Relaxed crystal structures

Pr2Zn6Ge3 (P-62m), relaxed in PBE:
{"group": "P-62m", "cell": {"a": 7.692, "c": 4.132}, "sites": [["Pr", "2c", "1/3", "2/3", 0], ["Zn", "3f", 0.1887, 0, 0], ["Zn", "3g", 0.7118, 0, 0.5], ["Ge", "3g", 0.3812, 0, 0.5]]}

PrNi2Ge2 (I4/mmm), relaxed in PBE:
{"group": "I4/mmm", "cell": {"a": 4.175, "c": 9.897}, "sites": [["Pr", "2a", 0, 0, 0], ["Ni", "4d", 0, 0.5, 0.25], ["Ge", "4e", 0, 0, 0.3665]]}

PrCu2Ge2 (I4/mmm), relaxed in PBE:
{"group": "I4/mmm", "cell": {"a": 4.187, "c": 10.296}, "sites": [["Pr", "2a", 0, 0, 0], ["Cu", "4d", 0, 0.5, 0.25], ["Ge", "4e", 0, 0, 0.3762]]}

YNi2Ge2 (I4/mmm), no spin, relaxed in PBE:
{"group": "I4/mmm", "cell": {"a": 4.079, "c": 9.79}, "sites": [["Y", "2a", 0, 0, 0], ["Ni", "4d", 0, 0.5, 0.25], ["Ge", "4e", 0, 0, 0.3707]]}

PrNiGe (Pnma), relaxed in PBE:
{"group": "Pnma", "cell": {"a": 7.347, "b": 4.38, "c": 7.339}, "sites": [["Pr", "4c", -0.0139, 0.25, 0.7011], ["Ni", "4c", 0.1861, 0.25, 0.0813], ["Ge", "4c", 0.3099, 0.25, 0.4102]]}

PrNi4Ge (Cmmm), relaxed in PBE:
{"group": "Cmmm", "cell": {"a": 5.177, "b": 8.532, "c": 4.025}, "sites": [["Pr", "2a", 0, 0, 0], ["Ni", "4i", 0, 0.3354, 0], ["Ni", "4f", 0.25, 0.25, 0.5], ["Ge", "2c", 0.5, 0, 0.5]]}

PrNi2Ge2 (P4/nmm), relaxed in PBE:
{"group": "P4/nmm", "origin": 2, "cell": {"a": 4.187, "c": 9.735}, "sites": [["Pr", "2c", 0.25, 0.25, 0.7508], ["Ni", "2a", 0.75, 0.25, 0], ["Ge", "2c", 0.25, 0.25, 0.1268], ["Ge", "2b", 0.75, 0.25, 0.5], ["Ni", "2c", 0.25, 0.25, 0.3762]]}

Pr3Ni4Ge4 (Immm), relaxed in PBE:
{"group": "Immm", "cell": {"a": 4.181, "b": 4.194, "c": 24.001}, "sites": [["Pr", "2a", 0, 0, 0], ["Pr", "4j", 0.5, 0, 0.3495], ["Ni", "4j", 0.5, 0, 0.0991], ["Ni", "4i", 0, 0, 0.2488], ["Ge", "4j", 0.5, 0, 0.1991], ["Ge", "4i", 0, 0, 0.4464]]}

PrNiGe (I41md), relaxed in PBE:
{"group": "I4_1md", "cell": {"a": 4.19, "c": 14.212}, "sites": [["Pr", "4a", 0, 0, 0], ["Ni", "4a", 0, 0, 0.5884], ["Ge", "4a", 0, 0, 0.4192]]}

PrCoGe (I41md), relaxed in PBE:
{"group": "I4_1md", "cell": {"a": 4.225, "c": 13.834}, "sites": [["Pr", "4a", 0, 0, 0], ["Co", "4a", 0, 0, 0.5911], ["Ge", "4a", 0, 0, 0.4194]]}

PrNiGe (P63/mmc), relaxed in PBE:
{"group": "P6_3/mmc", "cell": {"a": 4.14, "c": 8.435}, "sites": [["Pr", "2a", 0, 0, 0], ["Ni", "2c", "1/3", "2/3", 0.25], ["Ge", "2d", "1/3", "2/3", 0.75]]}

PrCo2Ge2 (I4/mmm), relaxed in PBE:
{"group": "I4/mmm", "cell": {"a": 4.061, "c": 10.271}, "sites": [["Pr", "2a", 0, 0, 0], ["Co", "4d", 0, 0.5, 0.25], ["Ge", "4e", 0, 0, 0.3658]]}

PrCo2Ge2 (I4/mmm), no spin, relaxed in PBE:
{"group": "I4/mmm", "cell": {"a": 4.033, "c": 10.379}, "sites": [["Pr", "2a", 0, 0, 0], ["Co", "4d", 0, 0.5, 0.25], ["Ge", "4e", 0, 0, 0.3669]]}

PrNi3Ge2 (P6/mmm), relaxed in PBE:
{"group": "P6/mmm", "cell": {"a": 5.466, "c": 3.693}, "sites": [["Pr", "1a", 0, 0, 0], ["Ge", "2c", "1/3", "2/3", 0], ["Ni", "3g", 0.5, 0, 0.5]]}

PrNiGe2 (Cmcm), relaxed in PBE:
{"group": "Cmcm", "cell": {"a": 4.292, "b": 16.781, "c": 4.264}, "sites": [["Pr", "4c", 0, 0.1079, 0.25], ["Ni", "4c", 0, 0.3173, 0.25], ["Ge", "4c", 0, 0.4569, 0.25], ["Ge", "4c", 0, 0.7499, 0.25]]}
